Relaxed surfaces of CaBa3Ti4O12 (Im-3m)

Miller indices refer to the conventional cell with roughly a = 7.9 Å. A slab's termination, or an adsorbate's site, needn't be the most stable one. Unless it was free, the lattice is the bulk crystal's, which may come from another functional.

A (211) slab (12 Ba, 4 Ca, 48 O and 16 Ti atoms), relaxed in r2SCAN with the first 24 atoms held:
80
Lattice="6.8586 0 0 0 11.2001 0 0 0 28.7702" pbc="T T F"
O 4.572 1.384 12.731
O 4.572 9.816 12.731
O 4.599 4.216 12.769
O 4.599 6.984 12.769
Ba 0 0 13.567
Ti 3.429 0 13.567
O 0 2.832 13.567
Ca 0 5.6 13.567
Ti 3.429 5.6 13.567
O 0 8.368 13.567
O 2.286 1.384 14.404
O 2.26 4.216 14.366
O 2.26 6.984 14.366
O 2.286 9.816 14.404
O 4.546 0 15.203
Ti 1.143 2.8 15.184
Ba 4.572 2.8 15.184
O 4.599 5.6 15.165
Ti 1.143 8.4 15.184
Ba 4.572 8.4 15.184
O 0.027 1.384 16.002
O 0 4.216 15.964
O 0 6.984 15.964
O 0.027 9.816 16.002
O 4.207 2.842 7.525
O 4.207 8.358 7.525
Ba 6.607 2.765 8.455
Ba 6.607 8.435 8.455
O 6.706 5.6 8.823
Ti 3.253 2.732 8.945
Ti 3.253 8.468 8.945
O 6.43 0 8.978
O 2.053 1.365 9.274
O 2.053 9.836 9.274
O 2.224 4.203 9.434
O 2.224 6.997 9.434
Ti 0.943 0 10.103
Ti 1.014 5.6 10.134
O 4.548 2.661 10.264
O 4.548 8.539 10.264
Ba 4.498 5.6 10.35
Ca 4.704 0 10.736
O 6.82 1.413 11.182
O 6.811 4.195 11.15
O 6.811 7.005 11.15
O 6.82 9.787 11.183
O 2.41 0 11.921
Ba 2.258 2.792 11.987
Ti 5.789 2.825 11.986
O 2.297 5.6 12.01
Ba 2.258 8.409 11.987
Ti 5.789 8.375 11.987
Ca 2.111 11.199 16.495
Ti 5.703 5.6 16.719
O 2.245 8.453 16.75
O 2.246 2.747 16.751
Ba 2.333 5.6 16.764
Ti 5.605 11.199 16.811
O 4.615 4.253 17.64
O 4.615 6.948 17.642
O 4.644 1.374 17.682
O 4.644 9.827 17.68
O 0.174 0 18.364
Ba 0.114 2.778 18.394
O 0.048 5.599 18.416
Ba 0.113 8.42 18.395
Ti 3.61 2.829 18.67
Ti 3.61 8.367 18.672
O 2.457 1.444 19.436
O 2.353 4.182 19.374
O 2.353 7.017 19.377
O 2.455 9.756 19.433
Ti 1.375 -0.001 19.759
Ti 1.255 5.599 19.832
Ca 4.931 5.591 19.814
O 4.79 2.938 19.945
O 4.79 8.272 19.948
Ba 4.801 11.198 20.29
O 0.017 5.595 21.039
O 0.32 11.198 21.126

A (411) slab (18 Ba, 6 Ca, 72 O and 24 Ti atoms), relaxed in r2SCAN with the first 44 atoms held:
120
Lattice="11.2001 0 0 -5.6 11.8795 0 0 0 27.0434" pbc="T T F"
O 1.384 2.003 11.633
O 9.816 2.003 11.633
O 4.216 1.988 11.677
O 6.984 1.988 11.677
Ti 2.8 3.3 12.116
Ti 8.4 3.3 12.116
O -2.832 9.24 12.116
Ba 0 9.24 12.116
O 2.832 9.24 12.116
Ca 5.6 9.24 12.116
O -1.384 4.612 12.556
O 1.384 4.612 12.556
O 4.216 4.597 12.599
O 6.984 4.597 12.599
Ba 2.8 0 13.05
Ba 8.4 0 13.05
Ti 0 5.94 13.05
Ti 5.6 5.94 13.05
O 5.6 11.849 13.039
O 5.6 0.031 13.06
O -1.384 7.267 13.543
O 1.384 7.267 13.543
O 4.216 7.283 13.5
O 6.984 7.283 13.5
Ba 0 2.64 13.983
O 2.832 2.64 13.983
Ca 5.6 2.64 13.983
O 8.368 2.64 13.983
Ti -2.8 8.58 13.983
Ti 2.8 8.58 13.983
O -4.216 9.892 14.423
O 4.216 9.892 14.423
O -1.384 9.877 14.466
O 1.384 9.877 14.466
O 5.6 5.249 14.905
O 0 5.31 14.927
Ba 2.8 5.28 14.916
Ba 8.4 5.28 14.916
Ti 0 11.22 14.916
Ti 5.6 11.22 14.916
O 1.384 0.668 15.41
O 4.216 0.683 15.367
O 6.984 0.683 15.367
O 9.816 0.668 15.41
O 2.894 3.55 7.516
O 8.304 3.55 7.516
Ba 5.6 10.604 8.356
O -2.755 10.728 8.411
O 2.758 10.729 8.41
Ti 2.77 4.904 8.554
Ti 8.43 4.904 8.553
O -1.315 6.04 8.689
O 1.316 6.04 8.69
O 4.28 5.942 8.853
O 6.921 5.943 8.853
Ca -0.002 10.573 8.877
Ba 2.793 1.428 9.103
Ba 8.406 1.428 9.103
O 5.599 1.2 9.343
O -0.001 1.356 9.372
Ti 0 7.188 9.385
Ti 5.6 7.255 9.461
O 4.269 8.61 9.625
O 6.931 8.61 9.626
O -1.312 8.651 9.631
O 1.311 8.652 9.63
Ti -2.778 9.946 9.999
Ti 2.777 9.947 9.998
Ba 5.6 3.876 10.156
O 2.688 4.001 10.209
O 8.512 4.001 10.209
Ca 0 3.694 10.618
O -4.243 11.167 10.662
O -1.377 11.186 10.689
O 1.377 11.186 10.687
O 4.245 11.165 10.663
Ti 0 0.584 11.075
Ti 5.6 0.686 11.126
O 0 6.578 11.123
Ba -2.794 6.724 11.178
Ba 2.794 6.725 11.177
O 5.6 6.727 11.2
Ca 0 7.907 15.527
Ti 2.807 2.015 15.937
Ti 8.393 2.015 15.937
Ba 5.6 7.813 15.865
O -2.67 7.899 15.897
O 2.67 7.899 15.897
O -1.416 3.329 16.316
O 1.416 3.329 16.316
O 4.205 3.308 16.355
O 6.996 3.308 16.355
O 5.6 10.489 16.732
O 0 10.333 16.762
Ba -2.801 10.661 16.888
Ba 2.801 10.661 16.888
Ti -0.001 4.564 17.008
Ti 5.6 4.573 17.032
O -1.447 5.888 17.449
O 1.447 5.888 17.45
O 4.126 5.932 17.408
O 7.075 5.932 17.409
Ca -0.002 1.28 17.566
Ti -2.745 7.284 17.611
Ti 2.744 7.284 17.611
O 2.733 1.384 17.689
O 8.468 1.385 17.689
Ba 5.6 1.226 17.84
O 4.121 8.63 18.214
O 7.08 8.63 18.215
O -1.516 8.501 18.397
O 1.517 8.501 18.398
Ti 5.6 9.723 18.445
O 0 3.611 18.537
Ti 0 9.534 18.473
O 5.6 3.791 18.634
Ba 2.759 3.849 18.69
Ba 8.44 3.85 18.69
O 5.598 11.3 19.191
O 0 10.981 19.409
